Relaxed structures from a DFT study of H2O adsorbed on β-Si3N4(0001) with 6.0 OH and 6.0 NH per nm²

They can include metastable forms and reference structures, such as a clean host or a free molecule. Learned potentials proposed many of the starting structures, and made any amorphous part.

A slab (H38N60O10Si45), relaxed in r2SCAN+rVV10 with the first 60 atoms held:
153
Lattice="13.1581 0 0 -6.5791 11.3953 0 0 0 25" pbc="T T F"
H 10.907 0.976 5
H 6.859 1.361 5
H 1.971 1.461 5
H 4.328 4.775 5
H 0.28 5.159 5
H 8.55 5.26 5
H -2.251 8.573 5
H 6.859 8.957 5
H 1.971 9.058 5
H 4.546 1.866 5.36
H -0.657 2.727 5.36
H 9.268 3.005 5.359
H -2.033 5.664 5.36
H 5.922 6.525 5.36
H 2.689 6.803 5.359
H 4.546 9.463 5.36
H -0.657 10.323 5.36
H -3.89 10.602 5.359
N 8.772 0 6.197
Si 10.487 0.212 6.197
Si 7.731 1.379 6.197
Si 1.52 2.207 6.197
N -0.203 2.392 6.197
N 4.609 2.426 6.197
N 8.752 2.779 6.197
N 2.193 3.798 6.197
Si 3.908 4.011 6.197
Si 1.152 5.177 6.197
Si 8.099 6.006 6.197
N -1.97 6.225 6.197
N 6.376 6.191 6.197
N 2.173 6.577 6.197
N -4.386 7.597 6.197
Si -2.672 7.809 6.197
Si 7.731 8.975 6.197
Si 1.52 9.804 6.197
N -0.203 9.989 6.197
N 4.609 10.023 6.197
N -4.406 10.375 6.197
N 4.386 0 7.649
N 10.985 1.02 7.649
N 1.97 1.372 7.649
N 6.782 1.406 7.649
Si 5.059 1.591 7.649
Si -1.152 2.42 7.649
Si 9.251 3.586 7.649
N -2.193 3.799 7.649
N 4.406 4.818 7.649
N 0.203 5.205 7.649
N 8.549 5.171 7.649
Si -1.52 5.389 7.649
Si 5.427 6.218 7.649
Si 2.672 7.384 7.649
N 4.386 7.597 7.649
N -2.173 8.617 7.649
N 1.97 8.969 7.649
N 6.782 9.003 7.649
Si 5.059 9.188 7.649
Si -1.152 10.017 7.649
Si -3.908 11.183 7.649
N 8.772 0.001 9.125
Si 10.492 0.202 9.1
Si 7.74 1.394 9.101
Si 1.504 2.208 9.097
N -0.222 2.401 9.101
N 4.616 2.407 9.102
N 8.771 2.79 9.101
N 2.194 3.796 9.116
Si 3.915 3.994 9.096
Si 1.159 5.184 9.101
Si 8.084 6.006 9.098
N -1.959 6.213 9.103
N 6.359 6.194 9.098
N 2.188 6.585 9.098
N 8.767 7.595 9.11
Si -2.672 7.798 9.098
Si 7.74 8.987 9.096
Si 1.504 9.807 9.095
N -0.221 9.989 9.1
N 4.611 10.008 9.098
N -4.397 10.391 9.099
N 4.417 4.794 10.546
N 8.518 5.17 10.548
Si 2.678 7.402 10.549
N -2.2 8.611 10.543
N 1.961 8.973 10.542
N 6.796 9.032 10.545
N 10.998 0.998 10.553
N 1.938 1.377 10.55
N 6.801 1.429 10.554
Si 5.081 1.581 10.566
Si -1.166 2.416 10.565
Si 9.248 3.606 10.567
N 0.229 5.226 10.561
Si -1.496 5.405 10.577
Si 5.422 6.2 10.562
Si 5.08 9.186 10.558
Si -1.172 9.996 10.563
Si -3.916 11.201 10.564
N 4.382 0 10.661
N -2.189 3.811 10.669
N 4.394 7.596 10.659
N -0.153 10 11.932
Si 10.473 0.225 12.019
Si 7.726 1.352 12.026
Si 1.538 2.227 12.012
N -0.167 2.433 11.972
N 4.572 2.441 11.972
N 8.761 2.724 11.965
Si 3.896 4.015 12.01
Si 1.157 5.172 12.028
Si 8.123 6.014 12.015
N 6.412 6.209 11.971
N -1.993 6.288 11.955
N 2.204 6.547 11.984
Si -2.701 7.835 12.018
Si 7.725 8.959 12.012
Si 1.53 9.818 11.998
N 4.567 10.041 11.966
N -4.409 10.338 11.974
N 2.198 3.806 12.126
N 8.754 7.6 12.115
N 2.198 11.389 12.164
H 4.111 1.82 12.637
H 9.521 2.652 12.64
H -0.487 3.13 12.644
H 3.015 6.372 12.582
H 6.114 6.933 12.625
H 4.118 9.419 12.635
H -3.643 10.252 12.642
H -2.222 5.685 12.739
H -0.579 10.455 12.732
H 2.012 7.956 12.989
H 1.87 0.448 13.237
H 11.859 1.394 13.242
H 5.264 5.213 13.22
H 6.027 9.57 13.247
O 10.944 1.081 13.327
O 6.765 1.338 13.342
O 2.057 1.398 13.32
H 6.036 1.972 13.265
H 8.435 4.244 13.262
O 4.349 4.896 13.309
O 8.627 5.192 13.33
O -2.314 8.725 13.325
O 2.01 8.904 13.287
O 6.743 8.919 13.318
O 0.223 5.136 13.362
H -0.047 5.993 13.729
H -1.497 8.475 13.8
H 0.669 8.313 14.331
O -0.104 7.774 14.599
H -0.112 7.768 15.561

A slab (H38N60O10Si45), relaxed in r2SCAN+rVV10 with the first 60 atoms held:
153
Lattice="13.1581 0 0 -6.5791 11.3953 0 0 0 25" pbc="T T F"
H 10.907 0.976 5
H 6.859 1.361 5
H 1.971 1.461 5
H 4.328 4.775 5
H 0.28 5.159 5
H 8.55 5.26 5
H -2.251 8.573 5
H 6.859 8.957 5
H 1.971 9.058 5
H 4.546 1.866 5.36
H -0.657 2.727 5.36
H 9.268 3.005 5.359
H -2.033 5.664 5.36
H 5.922 6.525 5.36
H 2.689 6.803 5.359
H 4.546 9.463 5.36
H -0.657 10.323 5.36
H -3.89 10.602 5.359
N 8.772 0 6.197
Si 10.487 0.212 6.197
Si 7.731 1.379 6.197
Si 1.52 2.207 6.197
N -0.203 2.392 6.197
N 4.609 2.426 6.197
N 8.752 2.779 6.197
N 2.193 3.798 6.197
Si 3.908 4.011 6.197
Si 1.152 5.177 6.197
Si 8.099 6.006 6.197
N -1.97 6.225 6.197
N 6.376 6.191 6.197
N 2.173 6.577 6.197
N -4.386 7.597 6.197
Si -2.672 7.809 6.197
Si 7.731 8.975 6.197
Si 1.52 9.804 6.197
N -0.203 9.989 6.197
N 4.609 10.023 6.197
N -4.406 10.375 6.197
N 4.386 0 7.649
N 10.985 1.02 7.649
N 1.97 1.372 7.649
N 6.782 1.406 7.649
Si 5.059 1.591 7.649
Si -1.152 2.42 7.649
Si 9.251 3.586 7.649
N -2.193 3.799 7.649
N 4.406 4.818 7.649
N 0.203 5.205 7.649
N 8.549 5.171 7.649
Si -1.52 5.389 7.649
Si 5.427 6.218 7.649
Si 2.672 7.384 7.649
N 4.386 7.597 7.649
N -2.173 8.617 7.649
N 1.97 8.969 7.649
N 6.782 9.003 7.649
Si 5.059 9.188 7.649
Si -1.152 10.017 7.649
Si -3.908 11.183 7.649
N 8.769 0 9.118
Si 10.49 0.199 9.099
Si 7.739 1.392 9.099
Si 1.504 2.209 9.1
N -0.221 2.394 9.1
N 4.613 2.408 9.101
N 8.764 2.792 9.1
N 2.192 3.799 9.123
Si 3.913 3.996 9.099
Si 1.16 5.19 9.1
Si 8.085 6.007 9.099
N -1.964 6.206 9.102
N 6.359 6.192 9.098
N 2.187 6.588 9.096
N -4.385 7.597 9.119
Si -2.665 7.794 9.099
Si 7.742 8.989 9.097
Si 1.502 9.807 9.097
N -0.223 9.993 9.101
N 4.614 10.008 9.097
N -4.392 10.391 9.102
N 1.94 8.97 10.545
N 6.803 9.028 10.548
N 10.989 0.991 10.555
N 1.945 1.383 10.555
N 6.801 1.433 10.553
Si 5.079 1.588 10.565
Si -1.168 2.4 10.563
Si 9.246 3.605 10.564
N -2.193 3.796 10.646
N 4.416 4.79 10.551
N 0.223 5.234 10.557
N 8.521 5.174 10.553
Si -1.501 5.38 10.565
Si 5.414 6.202 10.559
Si 2.675 7.407 10.551
N 4.393 7.598 10.645
N -2.163 8.585 10.553
Si 5.083 9.183 10.556
Si -1.168 9.999 10.565
Si -3.915 11.207 10.566
N 4.386 0 10.664
Si 10.466 0.207 12.017
Si 7.739 1.361 12.018
Si 1.523 2.224 12.022
N -0.173 2.414 11.961
N 4.561 2.443 11.971
N 8.77 2.732 11.972
Si 3.889 4.021 12.021
Si 1.167 5.177 12.018
Si 8.109 6.015 12.02
N -2.012 6.231 11.979
N 6.407 6.224 11.966
N 2.213 6.532 11.953
Si -2.69 7.81 12.02
Si 7.733 8.958 12.016
Si 1.532 9.808 12.013
N -0.172 10.011 11.972
N 4.564 10.028 11.963
N -4.4 10.333 11.972
N 8.77 7.596 12.143
N 2.187 11.387 12.136
N 2.187 3.805 12.166
H 4.098 1.821 12.633
H 9.542 2.666 12.638
H -2.454 5.599 12.65
H 2.982 6.445 12.616
H 6.101 6.938 12.627
H 4.102 9.405 12.624
H -3.629 10.241 12.634
H -0.471 10.73 12.631
H -0.573 3.007 12.691
H -0.549 5.882 13.127
H 1.857 0.444 13.25
H 6.03 1.964 13.248
H 5.272 5.198 13.241
H 1.874 8.024 13.238
H -1.314 8.996 13.24
H 6.02 9.557 13.239
O 6.756 1.325 13.321
O 2.045 1.393 13.328
H 11.782 1.402 13.338
H 8.477 4.242 13.258
O 4.356 4.887 13.323
O 8.612 5.199 13.335
O 0.2 5.284 13.333
O -2.228 8.677 13.323
O 6.749 8.921 13.318
O 2.056 8.975 13.316
O 10.893 1.024 13.358
O -1.777 3.68 14.192
H -1.026 4.237 14.44
H 11.057 3.265 14.996
